Crystal record: FrRbSe2S2 (C2/m)

FrRbSe2S2 was derived from FrRbO4 (C2/m; itself a constructed crystal) by replacing O by Se, then replacing 50% of the Se by S in an ordered pattern.

How was it computed?
The geometry is from PBEsol (our DFT code, 480 eV cutoff) under symmetry constraints. Single-point runs followed with the hybrid HSE06 (VASP) and the hybrid HSE12s (VASP). Values from r2SCAN (our DFT code) follow a separate relaxation.

Computing times, on virtual CPUs of a shared AMD EPYC server
Method | k-points | One run
PBEsol (our DFT code) | 10×10×4 | 90 s on 1 CPU
r2SCAN (our DFT code) | 10×10×4 | 83 s on 1 CPU
HSE06 (VASP) | 8×8×4 | not given
HSE12s (VASP) | 8×8×4 | not given
One run is the wall time to compute the 6-atom cell from scratch, at fixed geometry with those k-points, plus any analysis of its bands, orbitals and charges, which differs between methods. HSE06 (VASP) takes its exact exchange from every second k-point along each axis.

The formation energy's elemental references include the S8 molecule. HSE06 tends to make a metal's bands too wide and its moments too large, so a GGA is often nearer to measurement. HSE12s tends to make a metal's bands too wide and its moments too large, so a GGA is often nearer to measurement. HSE12s is a refit of the screened hybrid HSE06, with more exact exchange of half the range. The density of states is a broadened average over interpolated bands, and can be 20% or more from the value at the Fermi level itself.

What does the calculation predict?
Property | PBEsol | HSE06 | r2SCAN | HSE12s
Formation energy (eV/atom) | −0.584 | n/a | −0.694 | n/a
Volume per atom (Å³) | 31.36 | n/a | 33.69 | n/a
Density of states within 0.4 eV of E_F (states/eV per atom) | 0.46 | 0.28 | 0.54 | 0.30

It has no band gap in PBEsol, and the states at the Fermi level are mainly Se p and S p. It has none in HSE06 or HSE12s either. The hybrid HSE06 in our DFT code has no result, as it relaxes the crystal to another structure. The hybrid HSE12s in our DFT code has no result, as it relaxes the crystal to another structure.

What is known of its stability?
At 0 K, PBEsol finds almost no stiffness against one strain.

Where are the atoms?
The crystal is monoclinic (C2/m). Its primitive cell in extended XYZ format, in Å:
6
Lattice="4.0807 -2.2318 -0.7194 4.0807 2.2318 -0.7194 -5.0059 0 11.2136" pbc="T T T"
S -2.709 0 8.317
S 5.864 0 1.458
Se -0.646 0 7.556
Se 3.802 0 2.219
Rb 1.578 0 4.887
Fr 0 0 0